Relaxed structures from a DFT study of these cases:
- N on O's site with added F near the interface of amorphous SiO2 on amorphous InGaZnO4 (model 2)
- N on O's site near the interface of amorphous SiO2 on amorphous InGaZnO4 (model 2)

They can include metastable forms and reference structures, such as a clean host or a free molecule. Learned potentials proposed many of the starting structures, and made any amorphous part.

A periodic cell (Ga20In20NO149Si35Zn20, charge +1), relaxed in HSE06:
245
Lattice="11 0 0 0 11 0 0 0 26.7144" pbc="T T T"
In 8.363 5.708 0.044
In 0.015 8.994 0.009
Zn 8.99 1.089 0.145
O 6.937 1.398 0.084
O 3.542 9.025 0.118
O 7.21 3.902 0.518
Zn 10.675 3.463 0.627
O 6.737 6.878 0.73
Zn 5.857 0.089 0.878
O 6.814 9.434 0.882
O 9.747 10.489 0.911
Ga 2.554 10.496 1.059
Zn 2.708 7.541 1.22
O 9.808 7.761 1.264
O 9.458 2.314 1.707
Zn 2.307 2.587 1.692
O 4.012 6.233 1.714
O 4.229 0.004 1.777
O 1.463 9.164 1.789
O 9.045 5.295 2.037
O 1.623 0.844 2.084
O 0.928 4.056 2.058
Zn 10.784 6.438 2.245
In 8.549 9.148 2.173
Zn 10.563 0.715 2.343
In 7.911 3.423 2.537
In 5.778 6.63 2.585
O 1.542 6.809 2.914
O 3.486 3.314 2.969
In 2.908 5.255 3.214
O 6.612 2.004 3.33
O 7.506 7.621 3.441
Ga 4.562 10.261 3.461
O 8.988 10.73 3.453
Ga 1.639 8.568 3.598
O 6.792 5.063 3.674
O 3.534 8.759 3.707
O 6.359 10.175 3.742
Ga 8.54 5.961 3.776
In 0.143 3.591 3.924
Zn 4.817 2.393 3.985
Zn 1.921 0.747 4.106
Ga 7.449 0.609 4.202
O 0.19 1.592 4.203
O 9.162 4.005 4.32
O 10.143 6.65 4.333
O 4.494 6.275 4.427
O 3.837 0.625 4.472
O 0.915 9.98 4.6
Zn 10.111 0.075 5.098
O 1.637 4.657 5.084
Zn 6.873 8.67 5.08
Ga 5.776 5.156 5.35
Ga 3.735 7.729 5.435
O 1.806 7.787 5.519
O 8.553 1.236 5.551
O 4.607 3.663 5.559
O 5.033 9.021 5.944
In 0.305 6.364 6.036
Ga 2.845 3.627 6.15
O 8.325 9.456 6.092
O 6.67 6.701 6.229
In 8.921 3.169 6.261
O 6.085 0.934 6.395
O 2.47 1.807 6.382
Ga 1.101 9.479 6.448
In 4.203 0.149 6.533
O 7.041 4.202 6.474
O 10.91 3.07 6.9
O 0.011 10.983 6.909
O 9.563 5.359 6.965
O 3.964 6.703 7.031
Zn 7.797 0.26 7.197
Ga 0.854 1.551 7.277
Zn 6.145 2.637 7.314
O 2.697 9.842 7.272
Ga 7.781 5.752 7.386
Zn 5.538 7.791 7.468
O 10.902 8.322 7.466
Ga 9.055 8.71 7.553
O 2.866 4.121 7.913
O 8.121 2.17 8.044
O 1.117 6.106 8.137
Zn 10.938 4.488 8.244
Ga 3.029 5.937 8.377
O 8.271 7.307 8.488
O 4.221 0.665 8.658
O 8.431 10.031 8.733
Zn 3.22 2.493 8.934
O 1.31 1.823 9.057
O 5.441 3.009 9.065
O 5.457 8.766 9.059
O 7.413 5.032 9.16
Ga 0.755 7.778 9.229
In 3.546 9.685 9.175
O 2.662 7.683 9.601
Ga 8.532 2.711 9.713
O 4.308 5.749 9.801
Zn 10.027 10.366 9.789
N 9.793 4.207 9.888
Ga 5.765 4.608 9.873
Ga 8.948 6.058 9.905
O 0.78 9.617 9.986
In 7.15 8.802 10.229
O 10.446 7.129 10.324
O 9.658 1.254 10.382
In 5.231 1.28 10.47
Ga 0.34 2.041 10.548
O 10.883 3.862 10.832
O 3.625 2.601 10.88
O 7.322 2.262 11.083
Ga 3.779 7.101 11.14
O 3.649 10.636 11.07
O 7.975 6.914 11.247
O 6.336 10.623 11.24
O 8.898 9.561 11.373
O 5.71 4.591 11.82
O 5.463 7.81 11.786
In 1.711 10.258 11.787
In 8.148 0.457 11.917
Ga 3.787 4.01 11.943
O 0.93 1.238 12.024
O 3.149 5.755 12.291
In 9.697 7.89 12.318
O 2.903 8.428 12.325
Zn 10.761 4.708 12.555
In 4.749 9.653 12.586
Zn 6.961 3.255 12.803
In 6.697 6.316 12.816
O 10.965 6.449 13.022
Zn 1.597 7.344 13.251
O 0.383 9.152 13.272
O 5.732 2.004 13.412
O 2.848 3.517 13.458
O 8.189 4.579 13.535
O 8.58 0.597 13.85
O 10.449 3.316 13.843
In 1.317 2.01 13.892
O 8.178 7.425 13.862
O 2.169 10.92 13.859
O 5.361 10.543 14.246
In 3.343 5.227 14.45
O 5.245 6.293 14.434
Si 0.993 10.044 14.521
Si 5.388 1.085 14.691
Si 9.211 3.964 14.704
O 10.906 0.15 14.991
O 2.117 6.703 15.149
Si 9.286 10.928 15.105
O 9.05 9.345 15.248
O 3.949 1.573 15.293
Si 8.165 8.021 15.37
O 8.283 2.952 15.523
O 1.617 2.747 15.732
Si 5.29 7.323 15.727
O 4.037 8.337 15.664
O 9.841 4.98 15.81
O 6.603 8.22 15.752
O 1.473 9.137 15.757
O 6.359 1.297 15.987
Si 2.52 7.968 16.111
Si 3.111 2.554 16.221
O 3.882 4.092 16.233
O 8.842 0.586 16.496
Si 7.781 1.79 16.527
O 8.748 7.139 16.566
O 5.098 6.323 16.984
Si 9.398 5.789 17.148
Si 4.663 4.856 17.492
O 3.097 2.067 17.735
O 2.522 7.677 17.674
O 5.926 3.998 17.891
O 7.809 2.328 18.045
O 8.335 4.942 18.007
O 10.564 6.22 18.178
O 0.707 0.881 18.447
Si 7.377 3.783 18.571
O 3.632 4.943 18.697
Si 1.965 1.867 18.855
O 1.353 3.284 19.31
Si 2.557 8.015 19.257
O 9.856 9.845 19.252
O 2.969 9.547 19.513
Si 10.82 0.126 19.59
Si 10.84 6.615 19.737
O 1.111 7.599 19.81
O 2.847 1.173 20.022
O 3.63 7.131 20.059
O 7.307 3.821 20.169
Si 3.78 5.54 20.205
O 9.871 1.194 20.371
O 9.656 7.494 20.416
O 0.101 5.234 20.555
Si 9.262 9.054 20.583
Si 2.524 10.694 20.572
Si 1.231 4.081 20.712
O 0.927 10.595 20.658
O 5.242 5.301 20.766
O 7.672 9.113 20.931
O 2.63 4.825 21.072
Si 6.448 4.448 21.388
Si 9.358 0.635 21.811
O 0.959 2.942 21.822
O 9.788 10.026 21.826
O 7.742 0.577 21.933
O 3.165 10.551 22.014
O 5.79 3.252 22.24
Si 7.224 10.04 22.215
O 7.343 5.44 22.25
O 5.633 9.901 22.296
O 10.023 1.548 22.957
Si 4.396 10.62 23.027
Si 0.446 2.29 23.197
O 8.794 7.389 23.337
O 4.877 1.097 23.437
O 9.614 4.98 23.426
Si 8.252 5.867 23.507
Si 5.275 2.637 23.615
O 7.829 9.716 23.693
O 1.375 1.228 24.012
O 3.917 3.36 24.176
O 0.461 3.476 24.274
O 0.931 5.996 24.292
Si 8.865 8.648 24.351
O 3.905 9.884 24.363
Si 10.768 4.891 24.523
O 6.438 2.853 24.731
O 3.222 7.324 24.777
O 10.308 9.136 24.8
O 7.528 5.633 24.899
Si 4.012 8.624 25.347
Si 2.065 6.361 25.381
O 5.588 8.274 25.438
Si 1.203 1.256 25.637
Si 3.445 3.514 25.707
O 8.171 8.164 25.766
O 2.76 4.957 25.922
O 10.223 4.9 26.068
O 10.784 1.794 26.186
O 2.357 2.366 26.249
O 1.556 10.795 26.222
Si 6.338 2.872 26.348
Si 6.752 8.21 26.519
O 1.334 7.141 26.589
O 4.738 3.146 26.654

A periodic cell (Ga20In20NO149Si35Zn20, net moment 1 μB), relaxed in HSE06:
245
Lattice="11 0 0 0 11 0 0 0 26.7144" pbc="T T T"
In 8.339 5.693 0.043
O 6.947 1.414 0.138
O 3.541 9.075 0.119
In 10.998 9.059 0.076
Zn 9.006 1.168 0.209
O 7.222 3.905 0.53
Zn 10.71 3.527 0.622
O 6.721 6.878 0.721
Zn 5.878 0.101 0.935
O 6.829 9.449 0.902
O 9.747 10.577 0.983
Ga 2.552 10.543 1.09
Zn 2.688 7.588 1.222
O 9.788 7.892 1.355
O 9.499 2.413 1.749
Zn 2.337 2.599 1.733
O 3.989 6.281 1.705
O 4.231 0.042 1.792
O 1.473 9.196 1.799
O 0.982 4.089 2.031
O 9.055 5.353 2.046
O 1.631 0.877 2.131
Zn 10.728 6.561 2.326
In 8.52 9.272 2.275
Zn 10.554 0.78 2.428
In 7.913 3.458 2.604
In 5.753 6.684 2.584
O 1.516 6.853 2.926
O 3.513 3.372 2.979
In 2.875 5.296 3.205
O 6.61 2.07 3.408
O 7.478 7.679 3.434
Ga 4.57 10.299 3.477
O 8.932 10.872 3.538
O 6.773 5.111 3.639
Ga 1.643 8.604 3.623
O 3.541 8.794 3.71
In 0.102 3.649 3.848
Ga 8.509 6.017 3.798
O 6.368 10.249 3.759
Zn 4.811 2.448 4.028
Zn 1.922 0.811 4.196
O 0.195 1.671 4.237
Ga 7.365 0.722 4.446
O 9.171 4.088 4.375
O 4.459 6.306 4.41
O 10.093 6.742 4.377
O 3.855 0.665 4.488
O 0.927 10.027 4.594
Zn 10.082 0.155 5.142
O 1.569 4.676 5.083
Zn 6.89 8.732 5.091
Ga 5.752 5.2 5.327
Ga 3.728 7.765 5.441
O 1.799 7.809 5.535
O 4.569 3.718 5.602
O 8.635 1.416 5.666
O 5.024 9.075 5.951
Ga 2.785 3.665 6.138
In 0.214 6.389 6.114
O 6.662 6.789 6.107
O 8.308 9.617 6.083
O 6.168 1.011 6.252
O 2.443 1.846 6.34
In 9.059 3.327 6.435
O 7.05 4.279 6.394
Ga 1.098 9.501 6.439
In 4.29 0.139 6.515
O 0.006 10.998 6.892
O 9.533 5.377 7.031
O 4.012 6.721 7.012
Zn 7.87 0.458 7.291
Zn 6.183 2.749 7.262
O 10.959 3.065 7.326
Ga 7.752 5.858 7.301
O 2.691 9.921 7.261
Ga 0.914 1.494 7.372
O 10.847 8.362 7.413
Zn 5.594 7.818 7.458
Ga 9.029 8.867 7.554
O 2.74 4.181 7.921
O 1.114 6.201 8.106
O 8.066 2.354 8.152
Ga 3.011 6.079 8.363
O 8.192 7.447 8.362
O 4.414 0.648 8.601
Zn 0.67 4.34 8.606
O 8.349 10.158 8.757
Zn 3.329 2.507 8.873
O 5.391 3.112 8.984
O 7.195 5.278 9.033
O 5.403 8.768 9.044
O 1.631 1.449 9.072
Ga 0.618 7.819 9.199
In 3.54 9.742 9.161
O 2.56 7.77 9.563
O 4.175 5.794 9.818
Ga 8.709 6.144 9.839
Ga 8.558 2.733 9.867
Ga 5.664 4.686 9.905
O 0.456 9.565 10.011
Zn 9.797 10.576 10.012
O 9.892 1.499 10.161
O 10.293 7.08 10.223
In 7.046 8.985 10.229
In 5.29 1.384 10.405
Ga 0.609 1.988 10.498
N 1.115 3.831 10.492
O 9.252 4.376 10.492
O 3.717 2.683 10.848
O 3.416 10.573 11.047
O 7.296 2.109 11.119
Ga 3.637 7.106 11.139
O 7.834 7.161 11.153
O 6.042 10.623 11.278
O 8.684 9.747 11.505
Ga 2.683 3.949 11.608
O 5.976 4.76 11.74
In 1.504 10.097 11.716
O 5.22 7.886 11.869
O 0.85 1.08 12.061
Zn 10.033 4.667 12.248
O 2.98 5.696 12.25
In 9.619 7.959 12.219
O 2.64 8.278 12.31
In 7.558 0.36 12.452
Zn 6.936 3.387 12.687
In 6.596 6.49 12.713
In 4.344 9.667 12.71
O 10.715 6.316 12.859
Zn 1.432 6.981 13.155
O 0.233 9.085 13.256
O 2.568 3.414 13.373
O 6.195 1.843 13.536
O 8.238 4.579 13.587
O 10.386 3.282 13.737
O 8.112 7.52 13.804
O 2.322 10.574 13.793
In 1.066 1.978 13.88
O 8.806 0.523 13.971
O 5.54 10.473 14.143
In 3.451 5.034 14.254
O 5.272 6.175 14.398
Si 1.058 9.842 14.459
Si 9.229 3.898 14.716
Si 5.589 0.966 14.759
O 0.082 0.012 15.048
O 2.161 6.447 15.068
O 4.138 1.525 15.22
Si 9.456 10.829 15.229
Si 8.138 7.974 15.356
O 9.052 9.287 15.43
O 8.305 2.886 15.562
O 4.005 8.198 15.573
O 1.666 2.453 15.726
Si 5.28 7.208 15.683
O 1.414 8.859 15.68
O 6.572 8.135 15.768
O 9.931 4.837 15.854
Si 2.503 7.73 16.01
O 6.525 1.052 16.089
Si 3.179 2.4 16.154
O 3.895 3.966 16.155
O 8.704 6.973 16.463
O 9.084 0.589 16.598
Si 7.919 1.698 16.582
O 5.088 6.21 16.941
Si 9.413 5.699 17.124
Si 4.68 4.728 17.417
O 2.53 7.511 17.594
O 3.193 1.942 17.686
O 5.967 3.893 17.816
O 8.364 4.871 18.023
O 7.871 2.253 18.094
O 10.549 6.212 18.151
O 0.772 0.787 18.413
Si 7.395 3.714 18.562
O 3.686 4.801 18.656
Si 2.043 1.767 18.799
Si 2.583 7.916 19.157
O 1.429 3.183 19.268
O 9.887 9.78 19.255
O 2.998 9.452 19.412
Si 10.878 0.05 19.562
Si 10.867 6.559 19.708
O 1.15 7.527 19.763
O 2.912 1.068 19.975
O 3.669 7.046 19.954
Si 3.817 5.462 20.137
O 7.299 3.774 20.16
O 9.956 1.139 20.349
O 9.716 7.44 20.445
O 0.138 5.15 20.48
Si 2.58 10.583 20.505
Si 9.315 9.001 20.603
O 0.985 10.493 20.617
Si 1.277 4.005 20.654
O 5.267 5.272 20.746
O 2.663 4.769 21.016
O 7.727 9.064 20.962
Si 6.474 4.437 21.383
Si 9.422 0.601 21.79
O 1.008 2.894 21.792
O 9.848 9.992 21.83
O 7.804 0.548 21.899
O 3.228 10.428 21.945
O 7.377 5.451 22.215
Si 7.28 10.022 22.224
O 5.824 3.268 22.273
O 5.691 9.893 22.312
O 10.062 1.536 22.931
Si 4.42 10.598 22.996
Si 0.478 2.288 23.183
O 4.843 1.106 23.358
O 9.637 5 23.395
O 8.81 7.4 23.356
Si 8.268 5.872 23.492
Si 5.273 2.627 23.622
O 7.878 9.732 23.71
O 1.393 1.24 24.03
O 3.926 3.361 24.191
O 0.481 3.5 24.231
O 0.948 6.02 24.288
O 3.919 9.9 24.348
Si 8.888 8.649 24.383
Si 10.784 4.912 24.501
O 6.427 2.795 24.756
O 3.235 7.352 24.797
O 10.322 9.145 24.849
O 7.535 5.609 24.875
Si 2.067 6.394 25.393
Si 4.023 8.659 25.36
O 5.603 8.321 25.456
Si 1.203 1.293 25.656
Si 3.451 3.538 25.72
O 8.18 8.149 25.782
O 2.766 4.982 25.917
O 10.218 4.922 26.038
O 10.782 1.851 26.182
O 2.362 2.395 26.259
O 1.542 10.837 26.256
Si 6.339 2.872 26.375
Si 6.765 8.226 26.542
O 1.322 7.171 26.59
O 4.742 3.176 26.67

A periodic cell (Ga20In20NO149Si35Zn20, net moment 1 μB), relaxed in HSE06:
245
Lattice="11 0 0 0 11 0 0 0 26.7144" pbc="T T T"
In 8.343 5.687 0.047
O 6.946 1.4 0.123
In 10.998 9.038 0.07
O 3.531 9.064 0.123
Zn 9.008 1.139 0.196
O 7.219 3.894 0.525
Zn 10.701 3.505 0.619
O 6.722 6.869 0.73
Zn 5.873 0.096 0.934
O 6.816 9.436 0.905
O 9.747 10.549 0.976
Ga 2.543 10.536 1.101
Zn 2.683 7.577 1.225
O 9.782 7.853 1.338
O 9.487 2.385 1.736
Zn 2.331 2.581 1.729
O 3.981 6.267 1.709
O 4.229 0.026 1.796
O 1.465 9.182 1.805
O 0.974 4.077 2.03
O 9.051 5.325 2.048
O 1.632 0.864 2.149
Zn 10.727 6.532 2.322
In 8.513 9.229 2.26
Zn 10.553 0.752 2.421
In 7.895 3.422 2.583
In 5.745 6.66 2.589
O 1.507 6.84 2.937
O 3.507 3.354 2.975
In 2.865 5.277 3.202
O 6.596 2.023 3.385
O 7.473 7.641 3.448
Ga 4.552 10.275 3.477
O 8.923 10.813 3.525
O 6.758 5.075 3.637
Ga 1.637 8.598 3.63
O 3.531 8.769 3.727
In 0.093 3.63 3.843
Ga 8.499 5.98 3.791
O 6.347 10.191 3.771
Zn 4.797 2.409 4.023
O 0.147 1.649 4.216
Zn 1.904 0.832 4.262
Ga 7.352 0.662 4.41
O 9.149 4.049 4.357
O 4.446 6.275 4.42
O 10.083 6.694 4.387
O 3.851 0.633 4.507
O 0.916 10.014 4.612
Zn 10.082 0.103 5.133
O 1.55 4.666 5.089
Zn 6.878 8.682 5.115
Ga 5.737 5.155 5.322
Ga 3.714 7.725 5.46
O 1.787 7.796 5.539
O 8.609 1.329 5.633
O 4.563 3.674 5.594
O 5.023 9.015 5.979
In 0.255 6.37 6.088
O 6.628 6.729 6.139
O 8.305 9.563 6.101
O 6.158 0.966 6.243
Ga 2.77 3.643 6.152
O 2.34 1.838 6.265
In 8.993 3.231 6.359
O 7.047 4.23 6.392
In 4.306 0.07 6.521
Ga 1.092 9.501 6.463
O 10.994 10.99 6.909
O 9.538 5.315 7.036
O 3.936 6.691 7.041
Zn 6.143 2.698 7.247
Zn 7.844 0.381 7.28
O 10.845 3.021 7.341
Ga 7.731 5.796 7.316
O 2.692 9.897 7.271
Ga 0.878 1.511 7.398
O 10.869 8.34 7.439
Zn 5.539 7.739 7.499
Ga 9.045 8.838 7.576
O 2.802 4.129 7.913
O 8.034 2.272 8.115
O 1.028 6.098 8.16
O 8.24 7.379 8.335
Ga 2.937 5.97 8.378
Zn 10.831 4.568 8.51
O 4.415 0.619 8.594
O 8.346 10.105 8.783
Zn 3.324 2.518 8.904
O 5.405 3.091 8.978
O 1.639 1.475 9.074
O 7.157 5.287 9.058
O 5.408 8.731 9.066
Ga 0.633 7.818 9.231
In 3.539 9.708 9.175
O 2.541 7.735 9.546
Ga 8.607 2.698 9.789
O 4.134 5.754 9.831
Ga 8.685 6.196 9.827
Ga 5.637 4.665 9.912
O 0.468 9.568 10.044
Zn 9.799 10.561 10.023
O 9.943 1.487 10.142
O 9.483 4.398 10.068
O 10.308 7.073 10.257
In 7.006 8.972 10.313
In 5.343 1.375 10.367
Ga 0.661 1.979 10.524
O 3.781 2.643 10.868
O 7.368 2.165 11.094
N 1.04 3.753 11.083
O 3.447 10.545 11.053
Ga 3.681 7.079 11.156
O 7.853 7.149 11.184
O 6.083 10.658 11.287
O 8.693 9.747 11.533
Ga 2.84 3.905 11.713
O 5.942 4.764 11.736
In 1.538 10.095 11.741
O 5.277 7.885 11.883
Zn 10.606 4.723 11.974
O 0.89 1.08 12.113
O 3.058 5.679 12.298
In 9.626 7.973 12.261
O 2.673 8.251 12.283
In 7.605 0.406 12.451
Zn 6.931 3.403 12.672
In 4.362 9.658 12.748
In 6.667 6.436 12.779
O 10.736 6.356 12.892
Zn 1.444 7.057 13.209
O 0.291 9.079 13.305
O 6.209 1.845 13.501
O 2.675 3.4 13.482
O 8.087 4.728 13.564
O 10.344 3.453 13.655
O 8.13 7.601 13.844
O 2.438 10.484 13.796
O 8.949 0.669 13.877
In 0.979 2.122 13.879
O 5.591 10.486 14.155
In 3.48 5.096 14.31
O 5.295 6.232 14.439
Si 1.132 9.864 14.485
Si 9.172 4.081 14.608
Si 5.623 0.988 14.754
O 0.164 0.07 15.007
O 2.173 6.512 15.097
O 4.179 1.538 15.245
Si 9.527 10.96 15.167
Si 8.159 8.1 15.381
O 9.004 9.46 15.383
O 8.298 3.013 15.461
O 4.03 8.238 15.637
O 1.656 2.451 15.731
Si 5.307 7.247 15.734
O 9.859 4.993 15.781
O 6.599 8.17 15.836
O 1.441 8.921 15.752
O 6.607 1.114 16.049
Si 3.178 2.41 16.139
Si 2.523 7.777 16.063
O 3.884 3.987 16.175
O 9.189 0.767 16.515
Si 7.982 1.831 16.506
O 8.828 7.19 16.514
O 5.096 6.224 16.973
Si 9.398 5.813 17.099
Si 4.661 4.745 17.441
O 2.543 7.515 17.638
O 3.183 1.95 17.674
O 5.931 3.892 17.855
O 8.265 5.029 17.942
O 7.953 2.388 18.02
O 10.558 6.178 18.165
O 0.769 0.785 18.415
Si 7.402 3.806 18.528
O 3.652 4.832 18.669
Si 2.039 1.769 18.791
Si 2.58 7.916 19.202
O 1.422 3.182 19.269
O 9.891 9.776 19.254
O 2.995 9.452 19.45
Si 10.874 0.053 19.564
Si 10.863 6.547 19.718
O 1.138 7.526 19.786
O 2.913 1.074 19.967
O 3.654 7.046 20.016
O 7.349 3.839 20.133
Si 3.804 5.458 20.161
O 9.938 1.134 20.346
O 9.702 7.431 20.438
O 0.136 5.144 20.499
Si 2.574 10.6 20.52
Si 9.309 8.994 20.596
O 0.978 10.513 20.631
Si 1.271 3.993 20.66
O 5.262 5.25 20.743
O 2.659 4.747 21.038
O 7.719 9.057 20.953
Si 6.492 4.44 21.368
Si 9.41 0.592 21.787
O 0.996 2.873 21.789
O 9.837 9.983 21.827
O 7.792 0.538 21.896
O 3.217 10.458 21.964
O 7.364 5.462 22.225
Si 7.269 10.011 22.217
O 5.864 3.248 22.25
O 5.679 9.88 22.305
O 10.051 1.521 22.934
Si 4.423 10.6 23.002
Si 0.469 2.271 23.181
O 4.869 1.101 23.363
O 9.625 4.986 23.4
O 8.815 7.393 23.361
Si 8.263 5.87 23.499
Si 5.298 2.626 23.605
O 7.866 9.721 23.705
O 1.387 1.225 24.026
O 3.946 3.358 24.172
O 0.474 3.485 24.227
O 0.939 6.007 24.289
Si 8.881 8.646 24.382
O 3.926 9.902 24.357
Si 10.777 4.896 24.501
O 6.446 2.801 24.743
O 3.219 7.354 24.79
O 10.314 9.144 24.849
O 7.532 5.613 24.884
Si 2.063 6.382 25.387
Si 4.013 8.653 25.362
O 5.589 8.299 25.462
Si 1.205 1.28 25.651
Si 3.458 3.527 25.7
O 8.17 8.151 25.782
O 2.774 4.972 25.9
O 10.215 4.905 26.04
O 10.784 1.835 26.18
O 2.366 2.386 26.245
O 1.544 10.828 26.26
Si 6.343 2.862 26.362
Si 6.755 8.214 26.543
O 1.321 7.153 26.593
O 4.746 3.16 26.653

A periodic cell (Ga20In20NO149Si35Zn20, charge -1), relaxed in HSE06:
245
Lattice="11 0 0 0 11 0 0 0 26.7144" pbc="T T T"
O 6.949 1.399 0.132
In 8.338 5.686 0.061
In -0.001 9.051 0.095
O 3.529 9.074 0.123
Zn 9.011 1.154 0.222
O 7.224 3.893 0.529
Zn 10.702 3.52 0.639
O 6.715 6.874 0.726
O 6.833 9.447 0.916
Zn 5.892 0.108 0.985
O 9.752 10.566 0.997
Ga 2.548 10.542 1.116
Zn 2.684 7.582 1.239
O 9.782 7.879 1.359
O 9.487 2.4 1.748
O 3.991 6.278 1.71
O 4.233 0.026 1.812
Zn 2.331 2.587 1.761
O 1.468 9.188 1.813
O 0.976 4.073 2.042
O 9.052 5.337 2.052
O 1.636 0.87 2.156
In 8.518 9.258 2.299
Zn 10.72 6.558 2.353
Zn 10.553 0.771 2.453
In 7.904 3.438 2.619
In 5.753 6.675 2.599
O 3.546 3.379 2.948
O 1.52 6.847 2.925
In 2.878 5.288 3.221
O 6.6 2.041 3.405
O 7.484 7.66 3.445
Ga 4.567 10.287 3.502
O 6.765 5.093 3.64
Ga 1.64 8.595 3.647
O 8.926 10.862 3.55
O 3.537 8.784 3.725
Ga 8.509 5.988 3.819
O 6.368 10.229 3.77
In 0.095 3.649 3.867
Zn 4.801 2.437 4.04
O 0.172 1.665 4.231
Zn 1.913 0.824 4.278
O 9.156 4.07 4.375
O 4.454 6.298 4.413
O 10.102 6.715 4.378
O 3.861 0.654 4.514
Ga 7.352 0.71 4.479
O 0.922 10.021 4.612
O 1.568 4.666 5.082
Zn 6.896 8.712 5.116
Zn 10.072 0.137 5.163
Ga 5.734 5.18 5.336
O 1.792 7.794 5.539
Ga 3.723 7.753 5.461
O 4.538 3.707 5.595
O 8.641 1.414 5.676
O 5.029 9.055 5.967
In 0.206 6.371 6.148
O 6.643 6.779 6.095
O 8.326 9.606 6.086
O 6.183 0.99 6.247
Ga 2.761 3.648 6.166
O 2.379 1.833 6.301
O 7.033 4.258 6.387
In 4.312 0.103 6.538
In 9.068 3.321 6.466
Ga 1.093 9.497 6.463
O 0.001 10.998 6.91
O 9.496 5.376 6.981
O 4.002 6.696 7.014
Zn 7.888 0.456 7.32
Zn 6.189 2.732 7.279
Ga 7.729 5.852 7.293
O 2.697 9.9 7.26
Ga 0.897 1.499 7.42
O 10.961 3.084 7.386
O 10.854 8.352 7.426
Zn 5.585 7.781 7.491
Ga 9.034 8.866 7.575
O 2.74 4.157 7.941
O 1.092 6.161 8.124
O 8.062 2.34 8.155
O 8.197 7.436 8.348
Ga 2.987 6.071 8.371
O 4.425 0.618 8.605
Zn 0.699 4.301 8.77
O 8.354 10.151 8.774
Zn 3.322 2.499 8.926
O 5.377 3.086 8.979
O 7.094 5.345 8.998
O 1.645 1.419 9.097
O 5.401 8.754 9.061
Ga 0.616 7.803 9.224
In 3.529 9.725 9.179
O 2.552 7.762 9.54
O 4.153 5.788 9.811
Ga 8.655 6.135 9.836
Ga 8.578 2.723 9.871
Ga 5.629 4.665 9.901
O 0.455 9.547 10.044
Zn 9.804 10.579 10.037
O 9.923 1.498 10.154
O 10.28 7.049 10.22
In 7.022 8.962 10.286
In 5.283 1.355 10.433
O 9.158 4.4 10.421
Ga 0.641 2.026 10.535
N 0.991 3.871 10.691
O 3.752 2.676 10.88
O 7.303 2.086 11.107
O 3.441 10.571 11.058
Ga 3.678 7.08 11.155
O 7.834 7.157 11.17
O 6.053 10.606 11.311
O 8.695 9.737 11.522
Ga 2.642 3.921 11.597
O 5.94 4.752 11.72
In 1.524 10.111 11.733
Zn 10.598 4.702 11.821
O 5.258 7.858 11.905
O 0.86 1.08 12.103
O 2.991 5.681 12.246
In 9.63 7.938 12.224
O 2.658 8.262 12.268
In 7.585 0.366 12.454
Zn 6.932 3.386 12.646
In 4.356 9.643 12.741
O 10.734 6.31 12.848
In 6.674 6.41 12.764
Zn 1.438 7.01 13.147
O 0.262 9.076 13.28
O 2.564 3.419 13.394
O 6.198 1.835 13.51
O 10.297 3.433 13.634
O 8.01 4.71 13.633
O 8.139 7.574 13.831
O 2.413 10.472 13.796
O 8.902 0.624 13.909
In 0.928 2.133 13.859
In 3.46 5.053 14.224
O 5.567 10.473 14.169
O 5.266 6.195 14.411
Si 1.104 9.841 14.467
Si 9.15 4.059 14.604
Si 5.608 0.977 14.752
O 0.138 0.037 15.022
O 2.17 6.468 15.065
O 4.157 1.534 15.225
Si 9.505 10.916 15.186
Si 8.143 8.061 15.367
O 8.996 9.414 15.411
O 8.318 2.98 15.495
O 4.009 8.214 15.61
O 1.637 2.445 15.71
Si 5.281 7.216 15.695
O 1.413 8.877 15.723
O 9.856 4.973 15.776
O 6.574 8.139 15.794
Si 2.503 7.738 16.021
O 6.577 1.105 16.06
Si 3.157 2.404 16.116
O 3.867 3.975 16.146
O 9.157 0.713 16.542
Si 7.967 1.796 16.516
O 8.775 7.147 16.522
O 5.083 6.21 16.953
Si 9.386 5.783 17.091
Si 4.655 4.727 17.405
O 2.523 7.491 17.606
O 3.169 1.945 17.654
O 5.931 3.882 17.823
O 7.926 2.344 18.038
O 8.283 4.984 17.96
O 10.546 6.175 18.155
O 0.763 0.774 18.406
Si 7.389 3.775 18.521
O 3.667 4.801 18.656
Si 2.035 1.759 18.774
Si 2.574 7.899 19.163
O 1.416 3.167 19.266
O 9.887 9.768 19.257
O 2.991 9.436 19.42
Si 10.875 0.043 19.558
Si 10.86 6.538 19.704
O 1.139 7.513 19.77
O 2.914 1.058 19.946
O 3.655 7.034 19.976
O 7.317 3.821 20.128
Si 3.808 5.447 20.138
O 9.949 1.126 20.347
O 9.709 7.424 20.441
O 0.133 5.135 20.488
Si 2.58 10.582 20.496
Si 9.315 8.986 20.601
O 0.984 10.497 20.618
Si 1.27 3.986 20.652
O 5.254 5.256 20.757
O 2.658 4.745 21.019
O 7.726 9.05 20.965
Si 6.484 4.437 21.37
Si 9.421 0.587 21.788
O 1.003 2.873 21.791
O 9.847 9.977 21.828
O 7.802 0.533 21.897
O 3.234 10.443 21.936
O 7.373 5.45 22.223
Si 7.28 10.008 22.227
O 5.857 3.25 22.259
O 5.691 9.878 22.316
O 10.058 1.52 22.932
Si 4.422 10.594 22.995
Si 0.475 2.274 23.186
O 4.859 1.099 23.355
O 9.636 4.995 23.4
O 8.81 7.394 23.364
Si 8.266 5.867 23.501
Si 5.293 2.621 23.613
O 7.881 9.726 23.712
O 1.387 1.228 24.035
O 3.945 3.356 24.181
O 0.476 3.491 24.226
O 0.949 6.009 24.294
O 3.913 9.894 24.342
Si 8.888 8.643 24.394
Si 10.783 4.903 24.507
O 6.444 2.788 24.749
O 3.236 7.35 24.799
O 7.538 5.605 24.885
O 10.322 9.135 24.862
Si 2.072 6.387 25.397
Si 4.017 8.661 25.368
O 5.599 8.329 25.468
Si 1.205 1.288 25.663
Si 3.46 3.527 25.712
O 8.173 8.148 25.787
O 2.78 4.974 25.906
O 10.216 4.91 26.042
O 10.784 1.847 26.185
O 2.368 2.389 26.249
O 1.544 10.835 26.27
Si 6.348 2.86 26.371
O 1.327 7.161 26.594
Si 6.761 8.227 26.555
O 4.751 3.161 26.657
